Relaxed structures from a DFT study of N on O's site in amorphous In-Ga oxide (In:Ga = 1:5)

They can include metastable forms and reference structures, such as a clean host or a free molecule. Learned potentials proposed many of the starting structures, and made any amorphous part.

A periodic cell (Ga60In12NO107, charge -1), relaxed in HSE06:
180
Lattice="12.9607 0 0 0 12.9607 0 0 0 12.9607" pbc="T T T"
In 7.419 5.487 0.034
O 3.436 4.864 0.098
O 12.897 2.231 0.245
O 4.95 11.793 0.157
Ga 5.503 0.9 0.36
Ga 12.003 3.867 0.402
O 10.618 9.803 0.543
O 0.642 4.906 0.879
Ga 3.107 12.24 0.921
O 10.829 6.796 0.991
O 3.567 7.796 1.048
O 7.924 10.875 0.992
Ga 8.623 12.679 0.997
O 5.247 2.769 1.075
O 7.853 7.308 1.141
Ga 9.404 2.94 1.236
Ga 11.66 11.865 1.23
O 7.935 4.016 1.346
O 5.679 9.381 1.333
Ga 4.108 6.032 1.385
O 1.065 7.966 1.407
In 12.106 8.574 1.409
Ga 6.183 11.192 1.585
O 4.258 0.509 1.737
O 2.311 2.617 1.657
O 2.663 10.549 1.697
O 6.848 0.073 1.834
O 5.814 5.521 1.822
Ga 0.633 1.548 1.858
O 10.778 4.062 1.945
O 1.622 12.888 1.925
O 8.979 1.359 1.966
O 12.686 10.563 2.017
Ga 4.099 9.442 2.232
O 10.034 11.828 2.223
O 12.062 0.473 2.291
Ga 6.254 3.791 2.28
Ga 1.613 4.216 2.271
In 9.361 9.83 2.285
Ga 3.812 2.119 2.514
Ga 10.365 5.836 2.459
Ga 1.212 11.277 2.745
N 2.81 5.598 2.824
Ga 2.002 7.337 2.875
Ga 7.429 7.277 2.913
O 0.356 3.065 3.084
O 5.019 11.09 3.058
O 10.94 8.539 3.181
Ga 7.542 1.037 3.309
O 7.834 9.083 3.406
O 8.859 6.155 3.539
O 4.587 3.477 3.606
O 3.334 8.501 3.585
O 7.011 2.798 3.683
O 11.649 5.792 3.762
In 10.791 0.117 3.864
O 3.424 1.107 4.107
O 6.072 7.176 4.127
Ga 4.596 12.536 4.141
O 0.765 7.476 4.205
In 11.824 3.704 4.303
Ga 3.692 5.031 4.433
O 8.89 0.638 4.46
Ga 11.783 7.526 4.536
O 0.829 11.364 4.535
O 6.247 0.298 4.676
O 9.875 3.847 5.004
Ga 7.125 9.438 5.08
O 11.404 1.614 5.241
Ga 5.992 3.094 5.236
O 10.873 11.431 5.209
Ga 9.458 5.591 5.27
Ga 4.014 8.272 5.29
O 2.527 3.931 5.509
O 3.748 11.762 5.539
Ga 3.114 2.173 5.586
O 5.406 4.883 5.553
O 3.462 6.51 5.612
Ga 12.433 10.547 5.593
Ga 6.625 6.565 5.746
O 5.375 9.449 5.694
O 7.9 10.969 5.689
O 12.465 8.748 5.896
In 9.24 2.003 5.984
O 10.638 6.827 5.962
Ga 1.279 7.856 5.957
O 7.852 8.02 6.022
O 12.752 3.766 6.202
In 1.888 12.196 6.236
Ga 7.064 12.552 6.202
O 2.635 8.987 6.343
O 4.789 2.218 6.389
O 7.986 5.492 6.417
O 7.372 2.783 6.533
Ga 9.593 11.471 6.61
O 2.009 1.25 6.681
O 0.602 6.396 6.847
Ga 12.038 2.237 6.909
Ga 1.314 4.651 6.923
O 8.642 0.104 7.009
Ga 4.432 5.571 7.137
O 0.304 11.124 7.128
O 5.547 7.04 7.196
In 4.399 10.657 7.205
O 9.785 9.689 7.333
Ga 8.687 8.284 7.597
O 5.877 12.184 7.601
O 10.366 2.499 7.659
Ga 7.469 4.237 7.667
In 11.699 7.02 7.76
O 12.84 1.022 7.996
O 2.906 5.161 7.996
O 2.693 11.472 8.105
O 10.853 11.757 8.079
Ga 5.027 2.571 8.209
O 5.678 4.313 8.177
Ga 1.6 1.719 8.498
O 1.005 3.564 8.523
O 9.619 7.064 8.631
Ga 1.247 10.452 8.586
Ga 5.879 7.941 8.796
O 12.11 8.819 8.832
O 7.427 9.015 8.77
O 4.703 9.438 8.832
Ga 10.826 10.083 8.818
O 3.372 2.426 8.938
Ga 12.095 12.691 9.017
O 8.694 4.278 9.059
O 1.742 8.839 9.319
Ga 6.125 12.721 9.345
O 6.13 1.63 9.372
Ga 9.938 2.836 9.402
Ga 2.708 4.119 9.525
O 12.472 6.116 9.469
O 6.876 6.397 9.591
Ga 8.649 6.022 9.801
O 4.416 7.106 9.752
Ga 3.438 8.634 9.941
O 0.192 11.368 9.884
O 7.704 11.944 10.011
O 1.607 0.856 10.097
O 10.893 0.394 10.22
O 11.565 3.014 10.16
Ga 12.697 4.425 10.159
O 8.694 1.804 10.299
Ga 7.811 10.024 10.306
O 4.583 12.298 10.326
O 9.847 10.383 10.363
In 0.193 7.939 10.503
O 4.195 4.402 10.617
Ga 5.404 5.779 10.605
Ga 9.122 12.946 10.704
Ga 3.167 0.534 10.902
O 1.453 4.305 10.91
Ga 7.029 2.278 10.966
O 6.178 9.885 11.237
O 11.296 7.926 11.516
Ga 4.675 10.865 11.533
O 9.057 5.794 11.584
O 8.39 8.712 11.583
O 3.464 9.444 11.618
O 6.423 3.883 11.674
O 1.717 7.06 11.732
Ga 0.751 11.359 11.7
Ga 10.095 9.281 11.842
O 11.98 5.051 11.905
In 11.495 1.259 11.993
O 4.149 1.671 11.993
O 0.726 9.556 12.103
O 2.429 12.164 12.116
O 6.92 0.95 12.194
Ga 10.723 6.317 12.177
O 5.863 6.597 12.203
Ga 4.53 3.493 12.282
Ga 1.726 5.336 12.393
O 9.649 12.87 12.466
O 12.398 12.315 12.574
O 10.376 2.88 12.678
In 6.665 8.479 12.749
Ga 2.174 8.519 12.864
